Relaxed surfaces of PtSbTe (Pbca)

Miller indices refer to the conventional cell with roughly a = 6.5 Å, b = 6.7 Å, c = 13.0 Å. A slab's termination, or an adsorbate's site, needn't be the most stable one. Unless it was free, the lattice is the bulk crystal's, which may come from another functional.

A (001) slab (8 Pt, 8 Sb and 8 Te atoms), relaxed in r2SCAN+rVV10:
24
Lattice="6.5807 0 0 0 6.6288 0 0 0 25.8345" pbc="T T F"
Te 2.354 2.312 7.147
Te 0.936 5.626 7.147
Pt 0.029 1.367 8.17
Pt 3.262 4.681 8.17
Sb 4.104 0.531 8.626
Sb 5.767 3.845 8.626
Sb 0.83 0.281 10.452
Sb 2.46 3.596 10.452
Pt 3.243 1.126 11.177
Pt 0.048 4.441 11.177
Te 5.725 2.018 12.03
Te 4.146 5.333 12.03
Te 2.435 1.296 13.804
Te 0.856 4.61 13.804
Pt 6.533 2.188 14.657
Pt 3.338 5.503 14.657
Sb 4.12 3.033 15.382
Sb 5.751 6.347 15.382
Sb 0.814 2.783 17.209
Sb 2.477 6.098 17.209
Pt 3.319 1.948 17.664
Pt 6.552 5.262 17.664
Te 5.644 1.003 18.688
Te 4.227 4.317 18.688

A (001) slab with Te4 beyond the crystal's formula (16 Pt, 16 Sb and 20 Te atoms), relaxed in r2SCAN+rVV10:
52
Lattice="6.6288 0 0 0 13.1615 0 0 0 29.3685" pbc="T T F"
Te 1.438 7.665 7.323
Te 5.478 8.661 7.358
Te 1.07 4.128 8.896
Te 4.449 5.615 8.867
Te 1.198 10.902 8.901
Te 4.428 12.331 8.893
Pt 2.018 6.628 9.79
Pt 5.44 9.856 9.815
Pt 2.061 0.016 9.965
Pt 5.345 3.302 9.952
Sb 6.197 0.818 10.429
Sb 2.869 2.503 10.421
Sb 2.88 9.122 10.441
Sb 6.152 7.338 10.482
Sb 2.982 5.779 12.145
Sb 6.349 4.112 12.239
Sb 6.32 10.696 12.186
Sb 3.057 12.341 12.252
Pt 2.205 3.366 12.919
Pt 5.445 6.532 12.933
Pt 2.152 9.913 12.943
Pt 5.53 13.115 12.953
Te 1.337 0.896 13.811
Te 4.626 2.416 13.814
Te 1.251 7.429 13.778
Te 4.586 9.017 13.778
Te 2.003 4.165 15.554
Te 5.292 5.685 15.557
Te 2.043 10.725 15.591
Te 5.377 12.314 15.59
Pt 1.184 0.049 16.436
Pt 4.423 3.215 16.449
Pt 1.098 6.627 16.416
Pt 4.477 9.829 16.425
Sb 0.28 2.469 17.13
Sb 3.572 7.402 17.117
Sb 3.647 0.801 17.224
Sb 0.309 9.046 17.182
Sb 3.759 4.078 18.948
Sb 0.432 5.763 18.939
Sb 3.748 10.62 18.928
Sb 0.477 12.405 18.887
Pt 1.283 3.279 19.417
Pt 4.568 6.565 19.404
Pt 1.189 9.887 19.553
Pt 4.611 13.114 19.578
Te 2.18 0.965 20.501
Te 5.559 2.453 20.472
Te 2.201 7.411 20.475
Te 5.431 8.84 20.468
Te 1.151 11.081 22.01
Te 5.191 12.077 22.046

A (001) slab with Te4 beyond the crystal's formula (8 Pt, 8 Sb and 12 Te atoms), relaxed in r2SCAN+rVV10:
28
Lattice="6.5807 0 0 0 6.6288 0 0 0 29.3685" pbc="T T F"
Te 4.339 5.183 7.339
Te 5.342 1.155 7.397
Te 2.393 2.103 8.854
Te 0.944 5.391 8.897
Pt 6.533 1.147 9.843
Pt 3.347 4.53 9.825
Sb 4.037 0.402 10.527
Sb 5.829 3.685 10.466
Sb 0.801 0.316 12.214
Sb 2.487 3.635 12.187
Pt 3.226 1.173 12.935
Pt 0.056 4.471 12.909
Te 5.698 2.045 13.799
Te 4.174 5.345 13.789
Te 2.407 1.284 15.579
Te 0.883 4.584 15.57
Pt 3.355 5.456 16.433
Pt 6.525 2.158 16.46
Sb 4.094 2.994 17.182
Sb 5.78 6.313 17.155
Sb 2.543 6.226 18.841
Sb 0.752 2.943 18.902
Pt 3.233 2.098 19.544
Pt 0.047 5.482 19.526
Te 5.636 1.238 20.471
Te 4.187 4.526 20.515
Te 2.242 1.446 22.03
Te 1.238 5.474 21.972

A (001) slab with Te6 beyond the crystal's formula (16 Pt, 16 Sb and 22 Te atoms), relaxed in r2SCAN+rVV10:
54
Lattice="9.3406 0 0 0.068 9.3404 0 0 0 29.3685" pbc="T T F"
Te 2.481 5.233 7.42
Te 5.017 6.408 7.385
Te 0.31 2.091 7.532
Te 7.379 3.549 8.719
Te 3.873 2.481 8.919
Te 8.519 7.176 8.866
Te 2.574 8.554 8.879
Pt 1.6 6.156 9.818
Pt 6.135 6.185 9.837
Pt 1.482 1.528 9.903
Pt 6.143 1.476 9.948
Sb 8.473 0.251 10.434
Sb 0.298 3.872 10.497
Sb 3.915 4.899 10.51
Sb 4.98 8.55 10.455
Sb 6.235 2.769 12.222
Sb 7.387 6.223 12.153
Sb 1.593 7.391 12.175
Sb 2.693 1.562 12.25
Pt 8.616 8.488 12.905
Pt 3.873 8.608 12.937
Pt 3.9 3.84 12.982
Pt 8.518 3.949 12.958
Te 6.195 0.322 13.769
Te 0.27 1.53 13.817
Te 1.559 4.99 13.766
Te 5.002 6.214 13.785
Te 4.407 3.126 15.584
Te 7.849 4.35 15.603
Te 9.139 7.811 15.551
Te 3.214 9.018 15.6
Pt 5.535 0.732 16.431
Pt 0.891 5.391 16.41
Pt 5.508 5.5 16.387
Pt 0.793 0.853 16.464
Sb 3.174 6.571 17.146
Sb 6.716 7.779 17.118
Sb 7.816 1.95 17.194
Sb 2.022 3.117 17.215
Sb 4.428 0.79 18.914
Sb 5.493 4.441 18.858
Sb 9.111 5.468 18.872
Sb 0.936 9.089 18.934
Pt 3.266 7.864 19.421
Pt 3.274 3.155 19.532
Pt 7.927 7.812 19.466
Pt 7.808 3.185 19.55
Te 5.536 6.859 20.449
Te 6.834 0.786 20.49
Te 0.89 2.164 20.502
Te 2.029 5.792 20.65
Te 9.099 7.25 21.837
Te 6.927 4.107 21.949
Te 4.392 2.932 21.984

A (001) slab with Te2 beyond the crystal's formula (16 Pt, 16 Sb and 18 Te atoms), relaxed in r2SCAN+rVV10:
50
Lattice="6.5807 0 0 0 13.2576 0 0 0 29.3685" pbc="T T F"
Te 4.441 4.707 7.575
Te 0.552 4.32 8.711
Te 2.323 1.088 8.933
Te 2.343 7.676 8.866
Te 0.911 11.034 8.894
Pt 6.537 1.987 9.949
Pt 3.355 5.379 9.905
Pt 0.073 8.661 9.908
Pt 3.237 11.94 9.926
Sb 4.107 9.457 10.338
Sb 5.745 12.763 10.404
Sb 4.03 2.835 10.468
Sb 5.847 6.218 10.486
Sb 0.855 3.056 12.208
Sb 2.518 6.323 12.187
Sb 0.851 9.677 12.204
Sb 2.436 12.996 12.22
Pt 3.28 8.801 12.897
Pt 3.229 2.185 13.012
Pt 0.126 5.522 12.96
Pt 0.037 12.131 12.954
Te 5.738 1.317 13.789
Te 4.189 4.62 13.824
Te 5.743 7.943 13.758
Te 4.137 11.228 13.751
Te 2.392 8.638 15.545
Te 2.444 2.03 15.618
Te 0.838 5.315 15.611
Te 0.842 11.941 15.58
Pt 6.544 1.127 16.414
Pt 6.455 7.736 16.409
Pt 3.351 11.073 16.357
Pt 3.301 4.456 16.471
Sb 4.145 0.262 17.149
Sb 5.73 3.58 17.165
Sb 4.063 6.935 17.182
Sb 5.726 10.202 17.161
Sb 0.734 7.04 18.883
Sb 2.551 10.422 18.9
Sb 0.836 0.495 18.964
Sb 2.474 3.801 19.03
Pt 3.343 1.318 19.443
Pt 0.044 11.271 19.419
Pt 6.508 4.597 19.46
Pt 3.226 7.879 19.463
Te 4.257 12.17 20.436
Te 5.669 2.224 20.474
Te 4.238 5.582 20.503
Te 6.029 8.938 20.657
Te 2.14 8.551 21.793

A (001) slab with Sb2Te4 beyond the crystal's formula (16 Pt, 18 Sb and 20 Te atoms), relaxed in r2SCAN+rVV10:
54
Lattice="9.3406 0 0 0.068 9.3404 0 0 0 32.5603" pbc="T T F"
Sb 4.338 8.485 8.136
Te 6.521 0.543 8.903
Te 5.058 5.941 8.909
Te 3.726 2.527 10.504
Te 7.229 3.755 10.477
Te 8.517 7.125 10.477
Te 2.484 8.453 10.493
Pt 6.132 1.424 11.435
Pt 6.14 6.132 11.434
Pt 1.479 1.427 11.504
Pt 1.455 6.112 11.583
Sb 8.496 0.225 12.034
Sb 0.307 3.767 11.989
Sb 3.789 4.927 12.073
Sb 4.96 8.464 12.085
Sb 2.708 1.547 13.834
Sb 6.218 2.672 13.786
Sb 7.411 6.2 13.774
Sb 1.589 7.411 13.854
Pt 3.928 3.819 14.547
Pt 8.519 3.877 14.469
Pt 8.598 8.504 14.522
Pt 3.889 8.572 14.559
Te 6.186 0.28 15.375
Te 0.288 1.52 15.41
Te 1.545 4.949 15.4
Te 5.005 6.188 15.368
Te 4.403 3.153 17.193
Te 7.864 4.392 17.16
Te 9.121 7.821 17.15
Te 3.222 9.061 17.186
Pt 0.81 0.836 18.038
Pt 5.519 0.768 18.002
Pt 5.481 5.521 18.014
Pt 0.89 5.464 18.091
Sb 7.82 1.929 18.706
Sb 6.7 7.794 18.726
Sb 1.997 3.141 18.787
Sb 3.191 6.669 18.774
Sb 4.448 0.877 20.476
Sb 5.619 4.414 20.487
Sb 0.913 9.115 20.526
Sb 9.101 5.573 20.571
Pt 7.953 3.229 20.978
Pt 3.268 3.208 21.126
Pt 3.276 7.917 21.125
Pt 7.93 7.914 21.056
Te 6.925 0.888 22.067
Te 0.892 2.216 22.083
Te 2.179 5.586 22.083
Te 5.683 6.813 22.056
Te 4.35 3.399 23.651
Te 2.888 8.797 23.657
Sb 5.071 0.856 24.425

A (001) slab with Sb2Te8 beyond the crystal's formula (16 Pt, 18 Sb and 24 Te atoms), relaxed in r2SCAN+rVV10:
58
Lattice="9.3406 0 0 0.068 9.3404 0 0 0 32.5603" pbc="T T F"
Sb 4.4 8.559 8.103
Te 5.246 6.044 8.843
Te 6.585 0.646 8.893
Te 0.557 2.328 8.999
Te 1.866 4.811 8.976
Te 8.559 7.231 10.446
Te 3.89 2.577 10.471
Te 7.279 3.812 10.531
Te 2.602 8.514 10.452
Pt 1.52 1.571 11.42
Pt 1.556 6.087 11.405
Pt 6.187 6.188 11.432
Pt 6.205 1.477 11.464
Sb 8.551 0.263 12.074
Sb 3.898 4.951 12.088
Sb 5.026 8.519 12.077
Sb 0.301 3.849 12.166
Sb 2.7 1.533 13.8
Sb 6.221 2.664 13.831
Sb 7.401 6.21 13.793
Sb 1.585 7.354 13.762
Pt 3.917 3.81 14.518
Pt 3.871 8.547 14.488
Pt 8.622 8.48 14.513
Pt 8.484 3.878 14.556
Te 6.195 0.253 15.413
Te 0.285 1.517 15.398
Te 1.559 4.939 15.361
Te 4.987 6.191 15.38
Te 3.213 9.087 17.148
Te 4.422 3.149 17.18
Te 7.85 4.401 17.2
Te 9.124 7.823 17.163
Pt 0.787 0.861 18.047
Pt 0.924 5.463 18.004
Pt 5.492 5.531 18.043
Pt 5.538 0.794 18.072
Sb 3.187 6.676 18.73
Sb 7.824 1.986 18.799
Sb 2.008 3.13 18.768
Sb 6.709 7.808 18.76
Sb 9.108 5.491 20.394
Sb 4.383 0.821 20.484
Sb 5.511 4.39 20.472
Sb 0.858 9.077 20.486
Pt 3.221 3.152 21.128
Pt 7.889 7.769 21.14
Pt 3.204 7.863 21.096
Pt 7.853 3.254 21.155
Te 2.129 5.529 22.029
Te 6.807 0.826 22.109
Te 0.849 2.109 22.114
Te 5.519 6.764 22.089
Te 7.542 4.529 23.585
Te 8.852 7.012 23.561
Te 4.162 3.296 23.717
Te 2.824 8.694 23.668
Sb 5.008 0.781 24.458

A (001) slab with Pt2Te8 beyond the crystal's formula (24 Pt, 22 Sb and 30 Te atoms), relaxed in r2SCAN+rVV10:
76
Lattice="6.6288 0 0 0 13.1615 0 0 0 36.0292" pbc="T T F"
Te 5.152 2.229 7.33
Te 1.117 1.229 7.369
Te 2.301 10.821 8.797
Te 2.145 4.237 8.87
Te 5.51 5.733 8.898
Te 5.37 12.13 8.859
Pt 1.171 0.039 9.812
Pt 4.58 3.253 9.802
Pt 1.244 6.537 9.945
Pt 4.531 9.833 9.957
Te 0.418 9.052 10.328
Sb 3.732 0.763 10.443
Sb 3.727 7.348 10.436
Sb 0.441 2.529 10.504
Sb 3.629 4.094 12.169
Sb 3.565 10.697 12.248
Sb 0.293 12.345 12.172
Sb 0.261 5.761 12.255
Pt 1.173 3.324 12.948
Pt 4.407 6.523 12.935
Pt 1.096 9.909 12.916
Pt 4.466 13.133 12.929
Te 2.025 0.846 13.781
Te 5.35 2.43 13.793
Te 1.976 7.466 13.816
Te 5.291 8.988 13.807
Te 1.271 4.185 15.589
Te 4.574 5.71 15.569
Te 1.265 10.749 15.553
Te 4.589 12.272 15.574
Pt 5.458 3.244 16.45
Pt 2.146 0.052 16.463
Pt 2.156 6.649 16.471
Pt 5.484 9.809 16.459
Sb 6.304 0.804 17.16
Sb 2.988 2.487 17.171
Sb 6.304 7.382 17.174
Sb 3.003 9.077 17.169
Sb 6.303 4.093 18.858
Sb 2.99 5.777 18.869
Sb 6.317 10.666 18.861
Sb 2.99 12.36 18.856
Pt 2.143 3.337 19.58
Pt 5.461 6.529 19.566
Pt 2.169 9.933 19.57
Pt 5.47 13.093 19.558
Te 4.586 2.396 20.441
Te 1.26 0.87 20.461
Te 1.275 7.471 20.455
Te 4.579 8.993 20.477
Te 2.035 4.151 22.237
Te 5.34 5.734 22.248
Te 1.977 10.754 22.222
Te 5.29 12.277 22.213
Pt 1.093 0.058 23.094
Pt 4.487 3.257 23.081
Pt 1.151 6.609 23.1
Pt 4.411 9.833 23.113
Sb 3.575 0.82 23.775
Sb 0.25 9.045 23.781
Sb 0.314 2.486 23.86
Sb 3.607 7.397 23.857
Sb 3.756 4.052 25.525
Sb 0.417 5.817 25.587
Sb 0.412 12.394 25.594
Te 3.732 10.69 25.701
Pt 4.558 0.044 26.084
Pt 1.216 9.909 26.072
Pt 1.265 3.328 26.228
Pt 4.486 6.542 26.218
Te 2.196 0.848 27.132
Te 5.459 2.344 27.159
Te 2.056 7.612 27.171
Te 5.615 8.921 27.232
Te 1.837 4.352 28.699
Te 4.432 5.352 28.66
